Relaxed structures: P63mc AlN(0001)A on P63/mmc MoS2(0001)

4 cells of AlN(0001)A on 4 of MoS2(0001), with [1-210] along [11-20]; the film is strained by +2.4% and +2.4% in the plane and −1.5% along its normal. The learned potential PET-MAD placed the film on the substrate, for up to three pairs of terminations. DFT then relaxed up to 6 Å on each side of the interface, with the rest of the substrate held and the rest of the film rigid, and the same atoms of each slab alone.

The interface (36 Al, 16 Mo, 36 N and 32 S atoms), relaxed in r2SCAN+rVV10:
120
Lattice="6.3495 0 0 -3.1748 5.4989 0 0 0 57.6" pbc="T T F"
S 1.586 0.918 6.654
S 4.761 0.918 6.654
S -0.001 3.667 6.654
S 3.174 3.667 6.654
Mo -0.002 1.833 8.209
Mo 3.173 1.833 8.209
Mo -1.59 4.583 8.209
Mo 1.585 4.583 8.209
S 1.585 0.918 9.765
S 4.76 0.918 9.765
S -0.002 3.668 9.765
S 3.173 3.668 9.765
S 0 1.833 12.815
S 3.175 1.833 12.815
S -1.587 4.582 12.815
S 1.587 4.582 12.815
Mo 1.587 0.916 14.371
Mo 4.762 0.916 14.371
Mo 0 3.666 14.371
Mo 3.175 3.666 14.371
S 0 1.833 15.926
S 3.175 1.833 15.926
S -1.587 4.582 15.926
S 1.587 4.582 15.926
S 1.587 0.916 19.016
S 4.762 0.916 19.016
S 0 3.666 19.016
S 3.175 3.666 19.016
Mo 0 1.833 20.572
Mo 3.175 1.833 20.572
Mo -1.587 4.582 20.572
Mo 1.587 4.582 20.572
S 1.587 0.916 22.128
S 4.762 0.916 22.128
S 0 3.666 22.128
S 3.175 3.666 22.128
S -0.004 0.009 25.128
S -1.602 2.804 25.269
S 1.519 2.796 25.288
S -0.049 5.495 25.269
Mo -0.092 1.705 26.792
Mo 3.166 1.846 26.783
Mo -1.715 4.663 26.832
Mo 1.658 4.737 26.792
S 1.519 2.796 28.131
S 3.115 0.044 28.41
S 4.701 2.79 28.41
S 6.307 0.031 28.545
N 1.575 2.765 29.735
Al 1.623 1.019 30.853
Al 0.145 3.592 30.925
Al 3.112 3.599 30.852
Al 4.807 0.9 31.277
N -1.541 4.566 31.333
N 0.017 1.801 31.589
N 3.236 1.807 31.556
N 1.632 4.597 31.589
Al -1.552 4.572 33.324
Al 0.048 1.825 33.473
Al 3.198 1.829 33.454
Al 1.627 4.56 33.473
N 1.626 0.89 33.966
N 4.795 0.907 33.976
N 0.024 3.662 33.965
N 3.225 3.66 33.966
Al 1.623 0.905 35.877
Al 4.798 0.905 35.877
Al 0.036 3.655 35.877
Al 3.211 3.655 35.877
N 0.036 1.822 36.422
N 3.211 1.822 36.422
N -1.551 4.571 36.422
N 1.623 4.571 36.422
Al 0.036 1.822 38.327
Al 3.211 1.822 38.327
Al -1.551 4.571 38.327
Al 1.623 4.571 38.327
N 1.623 0.905 38.872
N 4.798 0.905 38.872
N 0.036 3.655 38.872
N 3.211 3.655 38.872
Al 1.623 0.905 40.776
Al 4.798 0.905 40.776
Al 0.036 3.655 40.776
Al 3.211 3.655 40.776
N 0.036 1.822 41.321
N 3.211 1.822 41.321
N -1.551 4.571 41.321
N 1.623 4.571 41.321
Al 0.036 1.822 43.226
Al 3.211 1.822 43.226
Al -1.551 4.571 43.226
Al 1.623 4.571 43.226
N 1.623 0.905 43.771
N 4.798 0.905 43.771
N 0.036 3.655 43.771
N 3.211 3.655 43.771
Al 1.623 0.905 45.676
Al 4.798 0.905 45.676
Al 0.036 3.655 45.676
Al 3.211 3.655 45.676
N 0.036 1.822 46.221
N 3.211 1.822 46.221
N -1.551 4.571 46.221
N 1.623 4.571 46.221
Al 0.037 1.82 48.092
Al 3.211 1.855 48.122
Al -1.581 4.552 48.122
Al 1.653 4.553 48.122
N 3.211 3.654 48.628
N 1.597 0.92 48.661
N 4.826 0.92 48.662
N 0.037 3.621 48.66
Al 1.859 0.766 50.509
Al 4.562 0.767 50.509
Al 0.037 3.923 50.508
Al 3.211 3.654 50.588
N 3.211 1.845 51
N -1.572 4.556 50.999
N 1.645 4.556 50.998

The strained slab of P63mc AlN(0001)A alone (36 Al and 36 N atoms), relaxed in r2SCAN+rVV10:
72
Lattice="6.3495 0 0 -3.1748 5.4989 0 0 0 34.56" pbc="T T F"
N 1.585 2.766 6.655
Al 1.585 1.163 7.707
Al 0.196 3.567 7.708
Al 2.974 3.567 7.708
N -1.59 4.599 8.078
Al 4.76 0.932 8.411
N -0.035 1.83 8.513
N 3.205 1.83 8.513
N 1.585 4.635 8.512
Al -1.59 4.598 10.134
Al 0.029 1.867 10.379
Al 3.141 1.867 10.379
Al 1.585 4.561 10.379
N 1.585 0.906 10.873
N 4.76 0.932 10.866
N -0.025 3.695 10.873
N 3.195 3.695 10.873
Al 1.586 0.932 12.774
Al 4.76 0.932 12.774
Al -0.002 3.681 12.774
Al 3.173 3.681 12.774
N -0.002 1.848 13.318
N 3.173 1.848 13.318
N -1.589 4.598 13.318
N 1.586 4.598 13.318
Al -0.002 1.848 15.223
Al 3.173 1.848 15.223
Al -1.589 4.598 15.223
Al 1.586 4.598 15.223
N 1.586 0.932 15.768
N 4.761 0.932 15.768
N -0.001 3.681 15.768
N 3.173 3.681 15.768
Al 1.586 0.932 17.673
Al 4.76 0.932 17.673
Al -0.002 3.681 17.673
Al 3.173 3.681 17.673
N -0.002 1.848 18.218
N 3.173 1.848 18.218
N -1.589 4.598 18.218
N 1.586 4.598 18.218
Al -0.002 1.848 20.122
Al 3.173 1.848 20.122
Al -1.589 4.598 20.122
Al 1.586 4.598 20.122
N 1.586 0.932 20.667
N 4.761 0.932 20.667
N -0.001 3.681 20.667
N 3.173 3.681 20.667
Al 1.586 0.932 22.572
Al 4.76 0.932 22.572
Al -0.002 3.681 22.572
Al 3.173 3.681 22.572
N -0.002 1.848 23.117
N 3.173 1.848 23.117
N -1.589 4.598 23.117
N 1.586 4.598 23.117
Al -0.001 1.846 24.988
Al 3.173 1.882 25.018
Al -1.619 4.579 25.018
Al 1.616 4.579 25.018
N 3.173 3.68 25.524
N 1.56 0.946 25.558
N 4.788 0.947 25.558
N -0.001 3.648 25.556
Al 1.821 0.793 27.406
Al 4.524 0.794 27.405
Al -0.001 3.949 27.404
Al 3.173 3.68 27.485
N 3.173 1.872 27.896
N -1.609 4.582 27.895
N 1.608 4.583 27.894

The strained slab of P63mc AlN(0001)A alone (36 Al and 36 N atoms), relaxed in r2SCAN+rVV10:
72
Lattice="6.3495 0 0 -3.1748 5.4989 0 0 0 34.56" pbc="T T F"
Al -0.088 1.82 6.906
Al 3.152 1.823 6.905
Al 1.534 4.63 6.906
N 3.188 0.048 7.105
N 6.229 0.046 7.105
N 4.707 2.679 7.105
N 1.532 2.758 7.084
Al 4.707 2.808 8.953
Al -0.098 5.482 8.953
Al 3.164 5.482 8.952
Al 1.532 2.758 9.072
N -0.049 1.845 9.531
N 3.114 1.845 9.531
N 1.533 4.584 9.531
N -1.642 4.591 9.588
Al -0.059 1.839 11.441
Al 3.125 1.839 11.441
Al 1.533 4.596 11.44
Al -1.642 4.591 11.457
N 3.12 0.008 12.002
N 6.295 0.008 12.002
N 1.533 2.758 12.002
N 4.707 2.758 12.002
Al 3.12 0.008 13.906
Al 6.295 0.008 13.906
Al 1.533 2.758 13.906
Al 4.707 2.758 13.906
N -0.055 1.841 14.451
N 3.12 1.841 14.451
N -1.642 4.591 14.451
N 1.533 4.591 14.451
Al -0.055 1.841 16.356
Al 3.12 1.841 16.356
Al -1.642 4.591 16.356
Al 1.532 4.591 16.356
N 3.12 0.008 16.901
N 6.295 0.008 16.901
N 1.533 2.758 16.901
N 4.707 2.758 16.901
Al 3.12 0.008 18.806
Al 6.295 0.008 18.806
Al 1.533 2.758 18.806
Al 4.707 2.758 18.806
N -0.055 1.841 19.351
N 3.12 1.841 19.351
N -1.642 4.591 19.351
N 1.533 4.591 19.351
Al -0.055 1.841 21.256
Al 3.12 1.841 21.256
Al -1.642 4.591 21.256
Al 1.532 4.591 21.256
N 3.12 0.008 21.8
N 6.295 0.008 21.8
N 1.533 2.758 21.8
N 4.707 2.758 21.8
Al 1.535 2.762 23.687
Al 4.717 2.767 23.7
Al -0.064 5.496 23.701
Al 3.116 5.498 23.699
N -0.066 1.833 24.204
N 3.148 1.835 24.201
N 1.528 4.606 24.205
N -1.653 4.59 24.405
Al 0.045 1.895 26.089
Al 3.029 1.902 26.067
Al 1.549 4.47 26.067
Al -1.671 4.596 26.403
N 1.538 2.753 26.539
N 3.259 0.072 26.788
N 6.158 0.093 26.819
N 4.702 2.629 26.827
Al 4.678 0.913 27.638
